Relaxed structures from a DFT study of an adatom of N on free-standing monolayer h-BN

They can include metastable forms and reference structures, such as a clean host or a free molecule. Learned potentials proposed many of the starting structures, and made any amorphous part.

A slab (B81N82, charge -1), relaxed in HSE06:
163
Lattice="22.4557 0 0 -11.2278 19.4472 0 0 0 16" pbc="T T F"
N 9.986 18.727 7.211
N 3.745 7.925 7.828
N 6.241 7.925 7.842
B 2.497 8.645 7.832
B 4.992 8.645 7.825
N 2.497 10.086 7.822
N 4.993 10.086 7.816
B 1.25 10.806 7.847
B 3.746 10.807 7.819
B 6.242 10.81 7.838
N 3.744 12.245 7.83
B 2.498 12.967 7.85
N 1.247 3.603 7.94
N 3.742 3.601 7.924
N 6.239 3.602 7.928
N 8.735 3.603 7.948
B 0.001 4.322 7.94
B 2.49 4.317 7.913
B 4.986 4.319 7.906
B 7.485 4.321 7.923
N 0.003 5.77 7.914
N 2.497 5.764 7.877
N 4.992 5.763 7.87
N 7.488 5.764 7.894
N 9.984 5.764 7.939
B -1.244 6.484 7.929
B 1.249 6.483 7.881
B 3.742 6.481 7.856
B 6.238 6.483 7.866
B 8.735 6.485 7.907
N -1.244 7.928 7.915
N 1.25 7.927 7.857
N 8.736 7.926 7.89
B -2.491 8.645 7.944
B 0.003 8.645 7.88
B 7.488 8.648 7.859
B 9.984 8.649 7.919
N -2.491 10.087 7.942
N 0.003 10.087 7.873
N 7.489 10.087 7.855
N 9.984 10.088 7.919
B -1.244 10.806 7.909
B 8.737 10.814 7.891
N -1.244 12.246 7.916
N 1.249 12.246 7.855
N 6.24 12.248 7.853
N 8.736 12.25 7.906
B 0.003 12.967 7.892
B 4.993 12.969 7.852
B 7.49 12.978 7.894
B 9.984 12.984 7.947
N 0.002 14.406 7.909
N 2.495 14.406 7.873
N 4.989 14.404 7.882
N 7.487 14.411 7.926
B -1.244 15.127 7.945
B 1.251 15.127 7.901
B 3.746 15.128 7.89
B 6.241 15.13 7.921
N 1.249 16.567 7.926
N 3.741 16.565 7.92
B 2.5 17.287 7.934
B 4.995 17.287 7.947
B 7.485 0 7.989
B 9.984 0.001 7.977
B 12.483 0 7.968
N -0.006 1.448 7.99
N 2.493 1.439 7.979
N 4.99 1.44 7.974
N 7.487 1.442 7.973
N 9.984 1.442 7.976
N 12.48 1.441 7.981
N 14.977 1.44 7.988
N 17.474 1.439 7.995
N 19.974 1.448 7.995
B 1.229 2.147 7.97
B 18.739 2.147 7.995
B -1.244 2.163 7.985
B 3.731 2.154 7.96
B 6.233 2.159 7.959
B 8.734 2.161 7.966
B 11.233 2.161 7.977
B 13.734 2.159 7.988
B 16.236 2.154 7.996
N -1.244 3.615 7.966
N 11.232 3.603 7.974
N 13.728 3.602 7.996
N 16.225 3.601 8.002
N 18.72 3.603 7.991
B -2.49 4.322 7.973
B 9.984 4.322 7.954
B 12.482 4.321 7.985
B 14.981 4.319 8.003
B 17.478 4.317 7.998
N -2.492 5.77 7.961
N 12.479 5.764 7.983
N 14.975 5.763 8.007
N 17.471 5.764 7.998
B -3.738 6.484 7.978
B 11.232 6.485 7.958
B 13.729 6.483 7.997
B 16.225 6.482 8.006
N -3.739 7.927 7.975
N 11.231 7.926 7.952
N 13.727 7.925 7.999
N 16.222 7.925 8.008
B -4.986 8.645 7.995
B 12.479 8.648 7.978
B 14.975 8.646 8.008
N -4.986 10.086 7.998
N 12.479 10.087 7.981
N 14.974 10.086 8.013
B -6.234 10.806 8.012
B -3.739 10.806 7.974
B 11.231 10.814 7.955
B 13.726 10.81 8.003
N -6.232 12.245 8.018
N -3.738 12.246 7.979
N 13.727 12.248 8.012
N 11.231 12.25 7.966
B -7.482 12.968 8.022
B -4.986 12.967 8.005
B -2.492 12.966 7.953
B 12.477 12.977 7.997
N -7.477 14.404 8.029
N -4.984 14.405 8.012
N -2.491 14.406 7.965
N 9.983 14.413 7.969
N 12.48 14.411 8.008
B -8.73 15.13 8.023
B -6.234 15.127 8.025
B -3.739 15.127 7.993
B 8.738 15.154 7.963
B 11.229 15.154 7.996
N -8.719 16.562 8.026
N -6.229 16.565 8.026
N -3.737 16.567 7.999
N -1.244 16.567 7.96
N 6.231 16.562 7.953
N 8.726 16.573 7.989
N 11.241 16.573 8.007
B -9.976 17.288 8.016
B -7.484 17.287 8.024
B -4.988 17.287 8.012
B -2.492 17.288 7.982
B 0.004 17.288 7.951
B 7.487 17.287 7.981
B 9.983 17.37 8
N -9.977 18.718 8.01
N -7.484 18.725 8.012
N -4.988 18.727 8.004
N -2.492 18.728 7.985
N 0.003 18.728 7.967
N 2.499 18.727 7.958
N 4.995 18.725 7.97
N 7.488 18.717 7.995
B -8.754 19.438 8.002
B -6.245 19.445 7.999
B 3.756 19.445 7.972
B 6.265 19.437 7.988
B 8.807 19.408 7.999
B 11.16 19.408 8.001
N 9.981 18.73 8.789

A slab (B81N82, net moment 1 μB), relaxed in HSE06:
163
Lattice="22.4557 0 0 -11.2278 19.4472 0 0 0 16" pbc="T T F"
B 9.976 -0.002 7.02
B 12.47 -0.001 7.03
N 9.977 1.439 7.025
N 12.472 1.439 7.037
B 8.729 2.159 7.038
B 11.224 2.159 7.03
N 8.73 3.6 7.036
N 11.225 3.6 7.033
B 7.482 4.319 7.048
B 9.977 4.32 7.032
B 12.472 4.32 7.046
N 7.482 5.76 7.037
N 9.977 5.76 7.033
N 12.473 5.76 7.047
B 6.234 6.48 7.039
B 8.729 6.48 7.033
B 11.225 6.48 7.041
N 1.245 7.922 7.043
N 3.74 7.922 7.03
N 6.235 7.921 7.027
N 8.73 7.921 7.035
N 11.225 7.921 7.048
B -0.003 8.641 7.037
B 2.492 8.641 7.025
B 4.987 8.64 7.023
B 7.482 8.64 7.032
B 9.977 8.64 7.048
N -4.993 10.082 7.046
N -2.498 10.082 7.026
N -0.003 10.082 7.01
N 2.492 10.082 7.005
N 4.987 10.082 7.016
N 7.482 10.081 7.039
B -3.746 10.802 7.032
B -1.251 10.802 7.01
B 1.244 10.802 7.001
B 3.739 10.801 7.008
B 6.234 10.8 7.032
N -3.746 12.243 7.026
N -1.251 12.243 6.998
N 1.245 12.243 6.991
N 3.74 12.243 7.008
N 6.234 12.241 7.046
B -2.498 12.963 7.01
B -0.003 12.963 6.992
B 2.492 12.962 7
B 4.987 12.961 7.034
N -2.498 14.403 7.009
N -0.003 14.404 6.991
N 2.493 14.404 7.006
B -3.746 15.124 7.036
B -1.251 15.124 7
B 1.244 15.124 7
B 3.739 15.123 7.036
N -3.745 16.564 7.042
N -1.25 16.564 7.004
N 1.245 16.565 7.007
B -2.499 17.285 7.023
B -0.004 17.285 7.006
B 2.49 17.285 7.032
N -2.497 18.725 7.028
N -0.003 18.725 7.014
N 2.49 18.725 7.044
B 4.99 -0.001 7.145
B 7.482 -0.002 7.057
B 14.962 0 7.084
N 4.99 1.439 7.144
N 7.483 1.439 7.057
N 14.967 1.439 7.094
B 6.234 2.159 7.09
B 13.718 2.16 7.063
B 16.212 2.161 7.143
N 3.741 3.601 7.144
N 6.235 3.6 7.075
N 13.72 3.6 7.064
N 16.214 3.6 7.13
B 2.494 4.322 7.145
B 4.987 4.319 7.091
B 14.967 4.321 7.089
N -2.498 5.759 7.135
N -0.003 5.762 7.125
N 2.493 5.763 7.09
N 4.988 5.761 7.058
N 14.968 5.76 7.076
N 17.463 5.76 7.112
B -1.249 6.48 7.107
B 1.245 6.481 7.085
B 3.74 6.481 7.058
B 13.72 6.481 7.059
B 16.216 6.48 7.084
B 18.711 6.48 7.105
N -3.745 7.92 7.068
N -1.251 7.921 7.06
N 13.72 7.921 7.058
N 16.215 7.921 7.066
B -2.498 8.641 7.051
B 12.473 8.641 7.06
B 14.968 8.642 7.062
B 17.463 8.641 7.059
N 9.978 10.082 7.067
N 12.472 10.082 7.077
N 14.967 10.082 7.066
B 8.73 10.8 7.066
B 11.225 10.801 7.091
B 13.72 10.803 7.085
B 16.215 10.803 7.06
N -6.241 12.243 7.068
N 8.73 12.242 7.096
N 11.225 12.242 7.132
N 13.719 12.243 7.113
B -4.993 12.964 7.051
B 7.481 12.957 7.087
B 9.978 12.959 7.145
B 14.968 12.964 7.106
N -7.489 14.404 7.136
N -4.993 14.404 7.06
N 4.987 14.403 7.053
N 7.48 14.399 7.122
B -6.24 15.125 7.107
B 6.233 15.12 7.105
N -6.239 16.564 7.124
N 3.74 16.565 7.052
N 6.234 16.564 7.144
B -4.993 17.285 7.084
B 4.983 17.285 7.104
N -4.991 18.725 7.089
N 4.982 18.725 7.12
B 17.447 0.003 7.195
N 17.46 1.44 7.209
B 3.739 2.159 7.197
N 1.248 3.607 7.209
N 18.709 3.599 7.215
B -2.495 4.32 7.204
B 0 4.321 7.198
B 17.463 4.32 7.152
B 12.473 12.963 7.153
N 9.977 14.401 7.211
N 12.472 14.403 7.217
B -8.734 15.126 7.204
B 8.726 15.108 7.197
B -7.485 17.286 7.198
B 7.474 17.28 7.236
N -7.48 18.724 7.209
N 2.5 1.443 7.307
B 1.248 2.168 7.328
B 18.707 2.163 7.278
N -1.25 3.601 7.256
B 11.227 15.119 7.279
N -8.734 16.564 7.256
N 8.723 16.552 7.271
N 7.468 18.725 7.27
B -8.726 19.444 7.328
B 19.902 0.016 7.44
N 19.953 1.438 7.408
B -1.233 2.165 7.392
N 11.222 16.56 7.409
B 9.965 17.228 7.441
B -9.969 17.297 7.393
N 0.008 1.471 7.471
N -9.95 18.719 7.471
N 9.924 18.694 7.657
B 0.062 0.036 7.813
N 10.502 19.028 9.009

A slab (B81N82, charge +1, net moment 2 μB), relaxed in r2SCAN+rVV10:
163
Lattice="22.4948 0 0 -11.2474 19.4811 0 0 0 16" pbc="T T F"
B 7.503 0.002 7.023
B 9.998 0.002 7.01
B 12.493 0.002 7.022
N 5.002 1.445 7.045
N 7.5 1.444 7.011
N 9.998 1.444 6.999
N 12.496 1.444 7.009
N 14.994 1.445 7.044
B 6.255 2.168 7.02
B 8.75 2.167 6.998
B 11.245 2.167 6.997
B 13.74 2.168 7.018
N 3.752 3.609 7.046
N 6.251 3.609 7.008
N 8.749 3.608 6.989
N 11.247 3.608 6.988
N 13.745 3.609 7.007
N 16.244 3.609 7.044
B 5.006 4.333 7.02
B 7.502 4.331 6.994
B 9.998 4.33 6.984
B 12.494 4.331 6.992
B 14.99 4.333 7.018
N 2.501 5.773 7.044
N 5.001 5.773 7.011
N 7.499 5.772 6.989
N 9.998 5.772 6.98
N 12.496 5.772 6.988
N 14.995 5.773 7.01
N 17.494 5.773 7.043
B 3.753 6.496 7.024
B 6.252 6.494 6.999
B 8.749 6.493 6.984
B 11.247 6.493 6.984
B 13.744 6.494 6.997
B 16.242 6.496 7.022
N -3.749 7.936 7.039
N -1.25 7.935 7.05
N 1.25 7.936 7.04
N 3.75 7.937 7.019
N 6.249 7.936 7
N 8.748 7.936 6.988
N 11.247 7.936 6.988
N 13.746 7.936 6.998
N 16.246 7.937 7.018
B -5 8.659 7.027
B -2.5 8.659 7.041
B 0.001 8.659 7.042
B 2.501 8.659 7.028
B 5 8.657 7.011
B 7.499 8.655 6.998
B 9.998 8.655 6.993
B 12.497 8.655 6.997
B 14.995 8.657 7.01
N -4.999 10.101 7.027
N -2.499 10.101 7.034
N 0 10.1 7.035
N 2.5 10.101 7.028
N 5 10.101 7.018
N 7.499 10.1 7.01
N 9.998 10.099 7.007
N 12.497 10.1 7.009
N 14.996 10.101 7.017
B -6.249 10.821 7.027
B -3.749 10.823 7.032
B -1.25 10.823 7.034
B 1.25 10.823 7.032
B 3.75 10.821 7.027
B 6.248 10.818 7.022
B 8.748 10.815 7.018
B 11.248 10.815 7.018
B 13.747 10.818 7.022
N -6.25 12.266 7.038
N -3.75 12.266 7.034
N -1.25 12.266 7.032
N 1.251 12.266 7.034
N 3.751 12.266 7.038
N 6.249 12.264 7.042
N 8.748 12.263 7.044
N 11.248 12.263 7.044
N 13.747 12.264 7.042
B -4.998 12.986 7.041
B -2.499 12.987 7.034
B 0 12.987 7.034
B 2.499 12.986 7.04
N -5 14.431 7.049
N -2.5 14.431 7.034
N 0.001 14.431 7.034
N 2.501 14.431 7.048
B -3.748 15.152 7.041
B -1.25 15.152 7.031
B 1.249 15.152 7.04
N -3.75 16.596 7.038
N -1.25 16.596 7.027
N 1.251 16.596 7.038
B -2.498 17.317 7.027
B -0.001 17.317 7.027
N -4.997 18.761 7.043
N -2.499 18.76 7.018
N 0 18.76 7.017
N 2.498 18.761 7.042
B 2.524 0.009 7.133
B 5.01 0.004 7.06
B 14.986 0.004 7.058
B 17.471 0.009 7.132
N 2.504 1.445 7.109
N 17.492 1.445 7.107
B 1.27 2.181 7.133
B 3.762 2.172 7.064
B 16.233 2.172 7.063
B 18.725 2.181 7.132
N -1.25 3.604 7.144
N 1.253 3.61 7.097
N 18.742 3.61 7.096
B -2.504 4.336 7.107
B 0.005 4.336 7.107
B 2.508 4.336 7.06
B 17.487 4.337 7.059
N -2.5 5.77 7.075
N 0.001 5.77 7.076
B -3.752 6.497 7.052
B -1.25 6.497 7.068
B 1.253 6.497 7.053
B -7.497 12.983 7.051
B 4.998 12.983 7.051
B 7.497 12.976 7.058
B 9.998 12.973 7.062
B 12.499 12.976 7.059
N -7.5 14.431 7.074
N 5.001 14.431 7.074
N 7.498 14.426 7.095
N 9.998 14.426 7.107
N 12.498 14.426 7.095
B -8.744 15.144 7.106
B 6.245 15.144 7.105
B 8.744 15.126 7.131
B 11.252 15.126 7.132
B -6.246 15.15 7.067
B 3.747 15.151 7.066
N -8.751 16.597 7.142
N -6.25 16.597 7.075
N 3.751 16.597 7.074
N 6.252 16.597 7.141
B -7.49 17.317 7.106
B -4.995 17.318 7.052
B 2.496 17.318 7.05
B 4.99 17.317 7.105
N -7.494 18.761 7.096
N 4.995 18.761 7.095
N 0.005 1.448 7.215
N 19.99 1.447 7.215
B -1.25 2.181 7.203
N 8.747 16.588 7.213
N 11.249 16.588 7.214
B -9.983 17.308 7.202
B 7.484 17.308 7.201
N -9.991 18.762 7.214
N 7.492 18.762 7.214
B 0.079 0.045 7.296
B 19.917 0.045 7.296
B 9.998 17.226 7.295
N 9.998 18.759 7.608
N 9.998 18.757 9.02

A slab (B81N82, charge +1, net moment 2 μB), relaxed in rev-vdW-DF2:
163
Lattice="22.5838 0 0 -11.2919 19.5581 0 0 0 16" pbc="T T F"
B 7.532 0.002 7.013
B 10.037 0.002 6.995
B 12.542 0.002 7.013
N 7.529 1.45 6.997
N 10.037 1.449 6.98
N 12.545 1.45 6.998
N 5.021 1.45 7.048
N 15.053 1.45 7.048
B 6.28 2.177 7.011
B 8.785 2.175 6.978
B 11.29 2.175 6.978
B 13.795 2.177 7.011
N 3.767 3.623 7.048
N 6.275 3.623 6.994
N 8.783 3.622 6.965
N 11.291 3.622 6.965
N 13.799 3.623 6.995
N 16.308 3.623 7.048
B 7.531 4.348 6.972
B 10.037 4.347 6.958
B 12.543 4.348 6.972
B 5.025 4.35 7.011
B 15.049 4.35 7.012
N 2.511 5.796 7.041
N 5.02 5.796 6.997
N 7.529 5.795 6.965
N 10.037 5.795 6.953
N 12.546 5.795 6.965
N 15.054 5.796 6.998
N 17.563 5.796 7.042
B 3.768 6.522 7.013
B 6.276 6.52 6.978
B 8.783 6.519 6.958
B 11.291 6.519 6.958
B 13.798 6.52 6.979
B 16.306 6.522 7.013
N -3.765 7.967 7.031
N -1.255 7.966 7.044
N 1.255 7.967 7.031
N 3.765 7.968 7.005
N 6.274 7.968 6.98
N 8.783 7.967 6.965
N 11.292 7.967 6.965
N 13.801 7.968 6.98
N 16.31 7.968 7.005
B -5.02 8.693 7.016
B -2.51 8.693 7.032
B 0.001 8.693 7.032
B 2.511 8.693 7.016
B 5.02 8.692 6.995
B 7.529 8.69 6.978
B 10.037 8.689 6.972
B 12.546 8.69 6.978
B 15.054 8.692 6.995
N -5.019 10.141 7.014
N -2.51 10.14 7.022
N 0 10.14 7.021
N 2.51 10.141 7.014
N 5.019 10.14 7.005
N 7.528 10.14 6.997
N 10.037 10.139 6.994
N 12.546 10.14 6.997
N 15.055 10.14 7.005
B -6.274 10.864 7.016
B -3.764 10.865 7.019
B -1.255 10.866 7.02
B 1.255 10.865 7.019
B 3.764 10.864 7.016
B 6.273 10.861 7.013
B 8.782 10.858 7.011
B 11.292 10.858 7.011
B 13.801 10.861 7.013
N -6.275 12.315 7.031
N -3.765 12.315 7.021
N -1.255 12.314 7.018
N 1.256 12.315 7.021
N 3.765 12.315 7.031
N 6.274 12.312 7.041
N 8.783 12.311 7.048
N 11.292 12.311 7.048
N 13.801 12.312 7.042
B -5.018 13.038 7.032
B -2.509 13.039 7.02
B 0 13.039 7.02
B 2.509 13.038 7.032
N -5.021 14.489 7.044
N -2.51 14.488 7.021
N 0.001 14.488 7.021
N 2.511 14.489 7.044
B -3.763 15.212 7.032
B -1.255 15.212 7.019
B 1.254 15.212 7.032
N -3.765 16.662 7.031
N -1.255 16.661 7.014
N 1.255 16.662 7.031
B -2.508 17.386 7.016
B -0.001 17.386 7.016
N -5.017 18.835 7.041
N -2.509 18.835 7.005
N 0 18.835 7.005
N 2.508 18.835 7.042
B 5.029 0.004 7.066
B 15.045 0.004 7.066
N 2.514 1.451 7.129
N 17.561 1.451 7.13
B 3.777 2.18 7.073
B 16.298 2.18 7.074
N 1.258 3.624 7.113
N 18.816 3.624 7.113
B -2.514 4.353 7.122
B 0.005 4.353 7.122
B 2.518 4.353 7.066
B 17.556 4.353 7.066
N -2.51 5.793 7.081
N 0.001 5.793 7.081
B -3.767 6.522 7.051
B -1.255 6.522 7.07
B 1.258 6.522 7.051
B -7.527 13.035 7.051
B 5.018 13.035 7.051
B 7.526 13.027 7.066
B 10.037 13.024 7.073
B 12.548 13.027 7.066
N -7.53 14.488 7.081
N 5.021 14.488 7.081
N 7.527 14.483 7.113
N 10.037 14.482 7.129
N 12.547 14.483 7.113
B -8.779 15.204 7.122
B -6.271 15.211 7.07
B 3.762 15.211 7.07
B 6.27 15.204 7.122
N -6.275 16.662 7.081
N 3.766 16.662 7.081
B -7.519 17.386 7.122
B -5.015 17.386 7.051
B 2.505 17.386 7.051
B 5.01 17.386 7.122
N -7.524 18.836 7.113
N 5.015 18.836 7.113
B 2.534 0.009 7.157
B 17.541 0.009 7.157
N 0.006 1.454 7.247
N 20.069 1.454 7.247
B -1.255 2.19 7.233
B 1.275 2.19 7.157
B 18.8 2.19 7.157
N -1.255 3.619 7.165
B 8.778 15.186 7.157
B 11.296 15.186 7.157
N -8.786 16.662 7.165
N 6.276 16.662 7.165
N 8.781 16.653 7.247
N 11.294 16.653 7.247
B -10.022 17.376 7.233
B 7.513 17.376 7.233
N -10.03 18.836 7.247
N 7.52 18.836 7.247
B 0.078 0.045 7.328
B 19.997 0.045 7.328
B 10.037 17.295 7.328
N 10.037 18.834 7.627
N 10.037 18.833 9.047

A slab (B81N82, net moment 1 μB), relaxed in rev-vdW-DF2:
163
Lattice="22.5838 0 0 -11.2919 19.5581 0 0 0 16" pbc="T T F"
N 12.547 5.795 7.05
B 13.801 6.52 7.048
N 11.293 7.968 7.049
N 13.802 7.968 7.044
B 12.547 8.692 7.048
B 15.057 8.693 7.047
B 7.529 0.001 7.115
B 10.037 0.001 7.081
B 12.544 0.001 7.066
B 15.05 0.002 7.081
N 7.53 1.449 7.117
N 10.038 1.449 7.079
N 12.546 1.449 7.064
N 15.055 1.45 7.081
B 6.274 2.174 7.145
B 8.783 2.174 7.095
B 11.291 2.174 7.068
B 13.799 2.175 7.067
B 16.307 2.176 7.111
N 6.275 3.623 7.133
N 8.783 3.622 7.089
N 11.292 3.622 7.063
N 13.801 3.623 7.061
N 16.31 3.623 7.098
B 5.019 4.347 7.145
B 7.528 4.346 7.103
B 10.037 4.347 7.071
B 12.546 4.347 7.056
B 15.055 4.347 7.07
B 17.566 4.347 7.116
N -2.509 5.794 7.123
N 0.001 5.797 7.141
N 2.511 5.798 7.135
N 5.02 5.796 7.117
N 7.529 5.796 7.089
N 10.038 5.795 7.063
N 15.056 5.795 7.057
N 17.566 5.795 7.086
B -3.762 6.519 7.093
B -1.253 6.52 7.118
B 1.256 6.52 7.124
B 3.765 6.52 7.114
B 6.274 6.519 7.094
B 8.783 6.519 7.071
B 11.292 6.519 7.053
B 16.311 6.52 7.063
N -3.763 7.968 7.072
N -1.254 7.969 7.091
N 1.255 7.969 7.097
N 3.765 7.969 7.093
N 6.274 7.968 7.079
N 8.783 7.968 7.062
N 16.311 7.968 7.052
B -5.018 8.693 7.059
B -2.508 8.693 7.076
B 0.001 8.693 7.087
B 2.51 8.693 7.088
B 5.019 8.692 7.08
B 7.528 8.691 7.067
B 10.038 8.692 7.056
N -5.018 10.141 7.057
N -2.509 10.141 7.067
N 0 10.142 7.075
N 2.51 10.142 7.076
N 5.019 10.141 7.069
N 7.528 10.14 7.063
N 10.038 10.141 7.061
N 12.547 10.141 7.056
N 15.056 10.142 7.052
B -6.273 10.866 7.059
B -3.763 10.866 7.063
B -1.254 10.866 7.07
B 1.255 10.865 7.073
B 3.764 10.865 7.07
B 6.273 10.863 7.065
B 8.783 10.863 7.066
B 11.293 10.864 7.069
B 13.802 10.866 7.063
N -6.273 12.315 7.072
N -3.764 12.315 7.067
N -1.254 12.315 7.068
N 1.255 12.315 7.067
N 3.764 12.314 7.065
N 6.272 12.312 7.067
N 8.783 12.313 7.08
N 11.292 12.314 7.097
N 13.801 12.315 7.086
B -7.527 13.04 7.093
B -5.018 13.039 7.076
B -2.509 13.039 7.07
B 0 13.039 7.068
B 2.509 13.038 7.066
B 5.018 13.037 7.067
B 7.526 13.032 7.08
B 10.038 13.035 7.11
B 12.547 13.039 7.116
N -7.528 14.488 7.123
N -5.018 14.488 7.091
N -2.509 14.488 7.075
N 0 14.488 7.067
N 2.509 14.488 7.065
N 5.018 14.487 7.073
N 7.525 14.482 7.1
B -6.272 15.213 7.118
B -3.763 15.212 7.088
B -1.255 15.212 7.072
B 1.254 15.212 7.066
B 3.762 15.211 7.07
B 6.271 15.208 7.097
N -6.271 16.66 7.141
N -3.762 16.66 7.098
N -1.254 16.661 7.075
N 1.254 16.661 7.065
N 3.763 16.661 7.073
N 6.272 16.66 7.121
B -5.017 17.386 7.124
B -2.509 17.385 7.088
B -0.001 17.385 7.07
B 2.507 17.385 7.068
B 5.014 17.385 7.097
N -5.015 18.834 7.135
N -2.508 18.834 7.093
N 0 18.834 7.07
N 2.507 18.834 7.067
N 5.012 18.834 7.101
B 5.023 0.001 7.178
B 17.549 0.005 7.152
N 5.022 1.45 7.186
N 17.563 1.45 7.161
B 3.765 2.174 7.229
B 18.817 2.177 7.223
N -1.254 3.624 7.226
N 1.259 3.63 7.216
N 3.767 3.625 7.186
N 18.819 3.622 7.171
B -2.506 4.346 7.173
B 0.003 4.348 7.195
B 2.512 4.349 7.177
N 10.037 14.485 7.161
N 12.546 14.487 7.171
B -8.781 15.214 7.173
B 8.779 15.196 7.152
B 11.294 15.207 7.223
N 8.775 16.648 7.211
N -8.781 16.66 7.226
B -7.524 17.387 7.195
B 7.519 17.38 7.187
N -7.519 18.833 7.216
N 7.513 18.834 7.211
B 2.519 -0.001 7.32
N 20.069 1.448 7.342
N 2.517 1.453 7.316
B -1.238 2.178 7.346
B 1.258 2.183 7.32
N 11.289 16.657 7.343
B -10.024 17.397 7.346
B 20.019 0.018 7.366
N 0.01 1.48 7.43
B 10.026 17.328 7.366
N -10.005 18.826 7.43
N 9.985 18.804 7.56
B 0.057 0.033 7.758
N 10.549 19.129 8.956

A slab (B81N82, charge -1), relaxed in rev-vdW-DF2:
163
Lattice="22.5838 0 0 -11.2919 19.5581 0 0 0 16" pbc="T T F"
N 10.037 18.834 7.197
B 10.037 -0.001 8.039
N 2.504 1.446 8.001
N 5.015 1.447 8.013
N 7.526 1.448 8.028
N 10.037 1.448 8.038
N 12.548 1.448 8.039
N 15.059 1.447 8.03
N 17.57 1.446 8.016
N -0.009 1.454 7.997
N 20.084 1.454 8.002
B -1.255 2.174 8.001
B 1.233 2.158 7.999
B 3.749 2.164 8.006
B 6.266 2.169 8.019
B 8.78 2.171 8.032
B 11.294 2.171 8.038
B 13.809 2.169 8.036
B 16.325 2.165 8.025
B 18.842 2.158 8.011
N -1.255 3.633 8.004
N 1.251 3.622 7.998
N 3.76 3.62 8.003
N 6.271 3.621 8.015
N 8.782 3.621 8.029
N 11.293 3.621 8.039
N 13.803 3.621 8.039
N 16.314 3.62 8.031
N 18.824 3.622 8.017
B -2.507 4.345 8.013
B -0.002 4.345 8.003
B 2.501 4.34 8.001
B 5.011 4.342 8.007
B 7.524 4.344 8.02
B 10.037 4.345 8.032
B 12.55 4.344 8.039
B 15.063 4.342 8.037
B 17.574 4.34 8.026
N -2.509 5.801 8.018
N 0 5.801 8.006
N 2.507 5.795 8
N 5.017 5.794 8.004
N 7.527 5.795 8.016
N 10.037 5.795 8.03
N 12.548 5.795 8.039
N 15.058 5.794 8.04
N 17.567 5.795 8.032
B -3.762 6.519 8.028
B -1.255 6.52 8.015
B 1.253 6.519 8.005
B 3.76 6.517 8.002
B 6.27 6.518 8.009
B 8.781 6.52 8.021
B 11.293 6.52 8.033
B 13.804 6.519 8.04
B 16.314 6.517 8.038
N -3.764 7.971 8.033
N -1.255 7.972 8.02
N 1.254 7.971 8.008
N 3.763 7.968 8.002
N 6.273 7.968 8.006
N 8.782 7.969 8.017
N 11.292 7.969 8.031
N 13.802 7.969 8.04
N 16.311 7.968 8.041
B -5.018 8.692 8.039
B -2.509 8.693 8.029
B 0 8.693 8.016
B 2.508 8.692 8.007
B 5.017 8.693 8.004
B 7.527 8.696 8.01
B 10.037 8.697 8.022
B 12.547 8.696 8.034
B 15.057 8.693 8.04
N -5.018 10.142 8.042
N -2.509 10.143 8.035
N 0 10.143 8.021
N 2.508 10.142 8.009
N 5.018 10.142 8.003
N 7.528 10.143 8.006
N 10.037 10.144 8.017
N 12.547 10.143 8.031
N 15.057 10.142 8.041
B -6.273 10.866 8.041
B -3.764 10.866 8.039
B -1.255 10.866 8.03
B 1.254 10.866 8.017
B 3.763 10.866 8.007
B 6.273 10.87 8.004
B 8.783 10.874 8.01
B 11.292 10.874 8.022
B 13.801 10.87 8.034
N -6.271 12.313 8.041
N -3.763 12.314 8.042
N -1.255 12.314 8.035
N 1.253 12.314 8.022
N 3.762 12.313 8.009
N 6.272 12.316 8.002
N 8.782 12.318 8.005
N 11.292 12.318 8.016
N 13.802 12.316 8.03
B -7.528 13.041 8.033
B -5.018 13.039 8.041
B -2.509 13.039 8.039
B 0 13.039 8.03
B 2.509 13.039 8.017
B 5.018 13.041 8.006
B 7.529 13.05 8.002
B 12.545 13.05 8.02
B 10.037 13.056 8.008
N -7.523 14.485 8.029
N -5.015 14.486 8.04
N -2.508 14.487 8.042
N -0.001 14.487 8.034
N 2.506 14.486 8.02
N 5.014 14.485 8.006
N 7.526 14.491 7.999
N 10.037 14.493 8.003
N 12.549 14.491 8.015
B -8.783 15.214 8.019
B -6.273 15.212 8.032
B -3.764 15.212 8.04
B -1.255 15.212 8.039
B 1.254 15.211 8.029
B 3.764 15.212 8.015
B 6.273 15.214 8.003
B 8.785 15.239 8
B 11.29 15.239 8.006
N -8.773 16.655 8.013
N -6.268 16.658 8.028
N -3.762 16.659 8.039
N -1.255 16.66 8.041
N 1.253 16.659 8.032
N 3.759 16.658 8.018
N 6.263 16.655 8.003
N 8.773 16.666 7.997
N 11.301 16.666 8.001
B -10.037 17.385 8.005
B -7.53 17.384 8.018
B -5.02 17.384 8.032
B -2.51 17.384 8.039
B 0 17.384 8.037
B 2.511 17.384 8.027
B 5.02 17.384 8.012
B 7.527 17.385 8.001
B 10.037 17.465 7.999
N -10.037 18.823 8.001
N -7.53 18.83 8.013
N -5.019 18.832 8.028
N -2.51 18.833 8.039
N 0 18.833 8.04
N 2.51 18.832 8.031
N 5.021 18.83 8.016
N 7.528 18.823 8.002
B -8.807 19.547 8.005
B 6.298 19.547 8.011
B 8.852 19.518 8
B 11.223 19.518 7.999
B -6.283 19.554 8.018
B -3.768 19.556 8.031
B 1.259 19.556 8.036
B 3.774 19.554 8.025
N 10.037 18.834 8.803
